Relaxed surfaces of TiTlCsLi2O4 (Ima2)

Miller indices refer to the conventional cell with roughly a = 12.1 Å, b = 9.2 Å, c = 5.3 Å. A slab's termination, or an adsorbate's site, needn't be the most stable one. Unless it was free, the lattice is the bulk crystal's, which may come from another functional.

A (010) slab (6 Cs, 12 Li, 24 O, 6 Ti and 6 Tl atoms), relaxed in r2SCAN+rVV10 with the first 18 atoms held:
54
Lattice="5.0727 0 0 0 11.8786 0 0 0 29.5892" pbc="T T F"
Li 2.605 6.032 12.838
Li 2.605 11.786 12.838
Tl 4.386 8.909 13.441
O 4.112 0.928 13.609
O 4.112 5.011 13.609
O 1.042 6.985 13.647
O 1.042 10.833 13.647
Cs 1.866 2.97 13.699
Ti 0.032 0 14.795
Ti 0.032 5.939 14.795
O 1.042 1.046 15.942
O 1.042 4.893 15.942
Cs 1.866 8.909 15.89
O 4.112 6.868 15.98
O 4.112 10.95 15.98
Tl 4.386 2.97 16.148
Li 2.605 0.093 16.751
Li 2.605 5.847 16.751
Tl 3.238 2.97 7.662
Cs 4.223 8.909 8.278
O 3.727 1.084 9.077
O 3.727 4.856 9.077
O 1.566 7.102 9.175
O 1.566 10.716 9.175
Li 0.119 5.963 9.775
Li 0.119 11.855 9.775
Ti 2.646 5.953 10.069
Ti 2.646 11.865 10.069
Tl 1.62 8.909 11.013
O 3.868 6.852 11.078
O 3.868 10.966 11.078
O 1.505 0.79 11.234
Cs 4.466 2.97 11.191
O 1.505 5.15 11.234
Li 0.108 6.041 12.206
Li 0.108 11.777 12.206
Li 0.108 0.102 17.383
Li 0.108 5.838 17.383
O 1.505 6.729 18.355
Cs 4.466 8.909 18.398
O 1.505 11.089 18.355
O 3.868 0.913 18.511
O 3.868 5.026 18.511
Tl 1.62 2.97 18.576
Ti 2.646 0.014 19.521
Ti 2.646 5.925 19.521
Li 0.119 0.024 19.815
Li 0.119 5.915 19.815
O 1.566 1.163 20.414
O 1.566 4.776 20.414
O 3.727 7.023 20.512
O 3.727 10.795 20.512
Cs 4.223 2.97 21.311
Tl 3.238 8.909 21.928

A (011) slab (6 Cs, 12 Li, 24 O, 6 Ti and 6 Tl atoms), relaxed in r2SCAN+rVV10 with the first 18 atoms held:
54
Lattice="7.9568 0 0 -0.9099 7.9046 0 0 0 29.0397" pbc="T T F"
Cs 5.785 2.027 12.643
O 0.827 2.323 13.521
O 5.737 5.04 13.521
Li 0.382 0.289 13.704
Li 3.767 4.365 13.704
Tl 2.641 7.425 13.682
O 3.598 2.641 14.657
O 5.736 7.829 14.657
Ti 1.896 2.127 14.961
Tl 0.699 5.247 14.979
Ti 5.42 6.079 14.961
O 1.685 0.318 15.298
O 3.647 5.663 15.298
Cs 6.412 2.729 16.046
Li 3.387 3.939 16.282
Li 7.049 7.768 16.282
O 1.464 3.214 16.397
O 6.549 5.774 16.397
Cs 1.118 5.716 7.333
Tl 6.011 2.28 8.605
O 2.287 4.137 9.17
O -0.585 6.697 9.17
Li 1.628 2.4 9.48
Li 5.721 5.844 9.48
O -0.067 1.76 9.908
O 5.28 4.087 9.908
Ti 3.515 3.838 10.445
Tl 2.679 7.468 10.368
Ti 6.935 7.883 10.445
O 3.091 2.079 10.786
O 5.236 7.261 10.786
Cs 0.168 4.651 11.504
O 3.256 4.917 11.874
O 0.08 7.749 11.874
Li 1.688 1.631 12.008
Li 4.951 5.815 12.008
Cs 4.178 0.223 17.304
O 7.242 0.465 17.931
O 4.067 3.295 17.931
Li 2.156 2.625 18.172
Li 5.884 6.394 18.172
Tl 1.034 5.623 18.402
O 1.985 0.986 19.239
O 4.276 6.037 19.239
Ti 0.296 0.338 19.428
Tl 6.959 3.344 19.372
Ti 3.825 4.285 19.428
O 2.06 3.913 19.825
O 7.175 6.446 19.825
Li 1.442 2.335 20.571
Li 5.679 5.652 20.571
O 7.637 1.498 20.698
O 5.048 3.806 20.698
Cs 4.705 0.814 20.996

A (211) slab (6 Cs, 12 Li, 24 O, 6 Ti and 6 Tl atoms), relaxed in r2SCAN+rVV10 with the first 21 atoms held:
54
Lattice="7.9568 0 0 -3.813 9.8795 0 0 0 27.0491" pbc="T T F"
O -3.592 9.421 11.734
Tl 2.499 7.618 11.753
O -0.595 8.673 11.811
Li 0.136 5.225 12.459
Li 1.904 0.231 12.57
Cs 5.695 1.116 12.607
O 2.696 2.036 12.72
O -0.075 3.198 12.925
O 2.06 5.014 13.162
Cs 5.069 4.488 13.447
Ti 1.627 3.249 13.52
Ti -0.279 8.189 13.52
O -0.596 6.441 13.834
O 1.494 8.312 14.041
Tl 4.441 7.844 14.278
O -1.408 9.351 14.417
Li 1.374 6.314 14.522
Li 3.142 1.32 14.633
Tl -0.028 0.968 15.315
O 1.838 2.77 15.296
O 4.835 2.022 15.374
Tl 0.493 3.913 8.28
O -1.783 5.472 8.299
Li 5.035 6.98 8.825
Cs 0.306 7.682 8.859
O -2.646 8.769 9.166
Li 6.307 1.809 9.321
O 2.377 9.795 9.555
O 0.249 1.836 9.667
Cs 3.254 1.212 9.836
Ti 7.945 0.008 9.964
Ti -1.875 4.947 9.995
O 5.586 3.215 10.259
O -0.094 4.955 10.536
O 4.964 6.205 10.716
Tl 2.747 4.634 10.784
Li -0.275 3.051 11.079
Li -2.276 8.009 11.087
Li 1.754 8.389 15.984
Li 3.514 3.383 16.115
O 4.309 5.235 16.221
Cs -0.5 4.403 16.39
O 1.516 6.436 16.371
O 3.733 8.16 16.77
Ti 5.162 1.523 17.074
Ti 3.179 6.397 17.058
O 1.112 9.635 17.296
O 6.97 1.581 17.392
Cs -1.224 8.139 17.375
Li 2.971 9.551 17.792
O 4.11 2.755 17.988
Li 4.58 4.52 17.991
O 3.289 5.653 18.714
Tl 2.285 3.564 19.282

A (110) slab (4 Cs, 8 Li, 16 O, 4 Ti and 4 Tl atoms), relaxed in r2SCAN+rVV10 with the first 13 atoms held:
36
Lattice="5.0727 0 0 2.5363 7.5418 0 0 0 30.4649" pbc="T T F"
Tl 4.386 7.233 12.684
O 3.578 4.395 13.19
Ti 2.569 2.864 13.448
O 3.578 1.334 13.707
Tl 6.922 6.037 14.212
Li 5.142 1.585 14.932
O 1.576 2.865 14.954
Li 2.605 1.133 15.511
O 3.578 7.425 15.561
Cs 4.402 4.528 16.142
O 4.112 1.462 16.747
Ti 0.032 0 17.109
O 6.648 6.08 17.47
Cs 1.925 2.802 8.491
O 6.365 5.528 8.533
Li 2.893 6.009 9.133
O 4.21 7.304 9.659
Ti 5.227 5.815 9.865
O 3.979 4.479 10.033
Cs 4.424 1.318 10.766
Li 2.609 4.578 11.426
O 6.168 5.844 11.473
O 1.581 2.888 11.928
Li 5.185 4.199 12.083
Cs 1.931 2.87 18.053
O 1.063 0.068 18.661
Li 5.136 6.39 18.695
O 4.044 4.681 19.246
Li 2.603 5.938 19.175
O 6.322 5.859 20.627
Ti 5.097 4.494 20.682
O 1.146 3.058 20.828
Tl 0.831 0.757 21.007
Li 2.493 4.393 21.327
O 4.095 4.785 22.161
Tl 5.436 6.535 22.95
